Relaxed structures: Fm-3m Ag(100) on Fm-3m NdSe(100)

2 cells of Ag(100) on 1 of NdSe(100), with [010] along [011]; the film is strained by +3.2% and +3.2% in the plane and −4.4% along its normal. The learned potential PET-MAD placed the film on the substrate, for up to three pairs of terminations. DFT then relaxed up to 6 Å on each side of the interface, with the rest of the substrate held and the rest of the film rigid, and the same atoms of each slab alone.

The interface (Ag12Nd4Se4), relaxed in r2SCAN+rVV10:
20
Lattice="4.2116 0 0 0 4.2116 0 0 0 35.84" pbc="T T F"
Se 4.211 0.007 6.867
Nd 2.104 2.113 7.186
Nd 4.211 0.003 10.059
Se 2.106 2.109 10.099
Nd 2.107 2.106 12.999
Se 0.001 0 13.202
Se 2.109 2.103 15.916
Nd 0.003 4.208 16.525
Ag 0.008 2.095 19.06
Ag 2.113 4.2 19.06
Ag 2.114 2.094 21.018
Ag 0.008 4.2 21.003
Ag 0.008 2.094 22.948
Ag 2.114 4.2 22.948
Ag 2.114 2.094 24.889
Ag 0.008 4.199 24.889
Ag 0.005 2.093 26.85
Ag 2.111 4.199 26.85
Ag 2.109 2.094 28.759
Ag 0.004 4.2 28.759

The strained slab of Fm-3m Ag(100) alone (Ag12), relaxed in r2SCAN+rVV10:
12
Lattice="4.2116 0 0 0 4.2116 0 0 0 23.04" pbc="T T F"
Ag 0.009 2.088 6.686
Ag 2.115 4.194 6.686
Ag 2.115 2.088 8.601
Ag 0.01 4.194 8.601
Ag 0.01 2.088 10.525
Ag 2.116 4.194 10.525
Ag 2.117 2.087 12.491
Ag 0.011 4.193 12.491
Ag 0.008 2.087 14.452
Ag 2.114 4.192 14.452
Ag 2.112 2.088 16.361
Ag 0.007 4.194 16.361
